Relaxed structures: La0.5Bi0.5Ga0.5Y0.5O3/PbZrO3 on PbHfO3(001)

Each layer is strained to the substrate's lattice, and an alloy is one ordered cell. In a superlattice, the layers' middles were held while the interfaces relaxed.

Bulk La0.5Bi0.5Ga0.5Y0.5O3, strained in its (001) plane, started from a⁻a⁻c⁺ tilts (La0.5Bi0.5Ga0.5Y0.5O3), relaxed in r2SCAN:
{"group": "P-1", "cell": {"a": 5.814, "b": 5.814, "c": 8.049, "alpha": 90.2, "beta": 90.76, "gamma": 90.0}, "sites": [["Bi", "2i", 0.4693, 0.0116, 0.7526], ["Ga", "1a", 0, 0, 0], ["Ga", "1h", 0.5, 0.5, 0.5], ["La", "2i", 0.043, 0.5036, 0.2521], ["O", "2i", 0.0311, 0.9009, 0.7665], ["O", "2i", 0.1804, 0.2944, 0.9539], ["O", "2i", 0.2049, 0.3281, 0.5448], ["O", "2i", 0.2964, 0.8228, 0.0585], ["O", "2i", 0.3128, 0.7843, 0.4334], ["O", "2i", 0.4698, 0.3821, 0.2647], ["Y", "1b", 0, 0, 0.5], ["Y", "1e", 0.5, 0.5, 0]]}

Bulk La0.5Bi0.5Ga0.5Y0.5O3, strained in its (001) plane, started from a⁻a⁻c⁻ tilts (La0.5Bi0.5Ga0.5Y0.5O3), relaxed in r2SCAN:
{"group": "P-1", "cell": {"a": 5.814, "b": 5.814, "c": 8.153, "alpha": 90.04, "beta": 92.85, "gamma": 90.0}, "sites": [["Bi", "2i", 0.4319, 0.0089, 0.2266], ["Ga", "1a", 0, 0, 0], ["Ga", "1h", 0.5, 0.5, 0.5], ["La", "2i", 0.0252, 0.5047, 0.2651], ["O", "2i", 0.0458, 0.0866, 0.2346], ["O", "2i", 0.193, 0.7206, 0.0495], ["O", "2i", 0.203, 0.3251, 0.5344], ["O", "2i", 0.2906, 0.176, 0.9705], ["O", "2i", 0.2924, 0.7668, 0.4371], ["O", "2i", 0.4838, 0.4005, 0.265], ["Y", "1b", 0, 0, 0.5], ["Y", "1e", 0.5, 0.5, 0]]}

Bulk PbZrO3, strained in its (001) plane, started from a⁻a⁻c⁻ tilts (PbZrO3), relaxed in r2SCAN:
{"group": "C2/c", "cell": {"a": 10.14, "b": 5.814, "c": 5.814, "beta": 124.59}, "sites": [["O", "4e", 0, 0.3031, 0.25], ["O", "8f", 0.2284, 0.0465, 0.1823], ["Pb", "4e", 0, 0.2605, 0.75], ["Zr", "4d", 0.25, 0.25, 0.5]]}

A superlattice of the two layers (6 Bi, 6 Ga, 5 La, 72 O, 13 Pb, 5 Y and 13 Zr atoms), relaxed in r2SCAN:
120
Lattice="5.814 0 0 0 5.814 0 -0.0759 0.2947 49.1281" pbc="T T T"
Ga 0.037 5.813 -0.002
O 4.258 1.335 0.433
O 4.557 4.204 0.415
O 0.516 0.082 1.88
Bi 5.446 2.755 1.909
O 2.449 3.063 2.025
La 2.885 5.58 1.954
O 4.003 1.31 3.545
O 4.524 4.063 3.494
Y 0.009 0.046 3.993
Ga 2.895 2.962 3.978
O 1.927 4.682 4.324
O 1.315 1.852 4.551
O 3.6 2.78 5.913
La 2.871 0.316 6.009
Bi 0.046 3.143 6.032
O 5.222 5.711 6.158
O 1.004 1.824 7.578
O 1.686 4.867 7.678
Ga 5.786 0.107 8.049
Y 2.879 3.014 8.049
O 4.073 1.161 8.42
O 4.755 4.204 8.519
O 0.542 0.313 9.928
Bi 5.712 2.862 10.04
La 2.893 5.698 10.077
O 2.186 3.218 10.179
O 4.521 4.149 11.537
O 3.866 1.347 11.712
Y 5.773 0.161 12.073
Ga 2.866 3.068 12.073
O 1.865 4.788 12.434
O 1.211 1.986 12.609
O 3.545 2.918 13.967
La 2.838 0.437 14.069
Bi 0.019 3.273 14.106
O 5.189 5.822 14.218
O 0.962 1.97 15.64
O 1.642 5.002 15.748
Ga 5.729 0.219 16.092
Y 2.889 3.153 16.094
O 4.02 1.278 16.449
O 4.682 4.389 16.643
O 0.504 0.526 17.958
Bi -0.021 2.925 18.138
La 2.86 5.834 18.123
O 2.223 3.344 18.211
O 3.841 1.505 19.765
O 4.604 4.176 19.865
Y 5.75 0.336 20.1
Ga 2.746 3.148 20.149
O 1.049 2.201 20.422
O 1.797 4.905 20.361
Bi 5.494 3.5 21.938
Pb 2.757 0.351 22.119
O 3.317 3.17 22.095
O 5.267 5.739 22.222
O 1.152 1.898 23.88
O 1.571 4.822 23.916
Zr 2.757 3.163 24.218
Zr 5.73 0.3 24.271
O 4.072 1.517 24.525
O 4.46 4.4 24.537
O 0.296 0.163 26.305
Pb 2.871 0.194 26.285
O 2.448 3.215 26.281
Pb 5.619 3.244 26.276
O 4.065 1.515 28.075
O 4.46 4.431 28.067
Zr 5.725 0.296 28.38
Zr 2.799 3.178 28.368
O 1.182 1.896 28.683
O 1.549 4.811 28.693
O 5.33 0.183 30.447
Pb 2.789 0.371 30.437
O 3.229 3.145 30.443
Pb 5.739 3.324 30.448
O 1.154 1.97 32.227
O 1.601 4.877 32.227
Zr 5.738 0.295 32.516
Zr 2.831 3.202 32.516
O 4.061 1.527 32.806
O 4.508 4.434 32.806
O 0.317 0.347 34.593
Pb 5.718 3.112 34.593
O 2.438 3.254 34.593
Pb 2.851 6.019 34.593
O 4.061 1.527 36.38
O 4.508 4.434 36.38
Zr 5.738 0.295 36.669
Zr 2.831 3.202 36.669
O 1.154 1.97 36.959
O 1.601 4.877 36.959
O 5.345 0.242 38.746
Pb 2.811 0.384 38.746
O 3.224 3.149 38.746
Pb -0.056 3.291 38.746
O 1.16 1.96 40.583
O 1.607 4.889 40.561
Zr 5.707 0.327 40.838
Zr 2.829 3.198 40.822
O 4.041 1.516 41.096
O 4.524 4.415 41.072
O 2.519 3.387 42.928
Pb 5.678 3.354 42.944
O 0.259 5.949 42.946
Pb 2.724 5.955 42.929
O 4.049 1.529 44.782
O 4.542 4.399 44.819
Zr 2.794 3.171 45.007
Zr 5.686 0.348 45.07
O 1.166 1.943 45.236
O 1.603 4.89 45.281
O 3.201 3.32 47.087
Pb 5.6 3.471 47.099
Pb 2.695 6.03 47.094
O 5.402 5.931 47.174
O 1.207 1.813 48.845
O 1.566 4.86 48.879
Zr 2.666 3.119 49.102
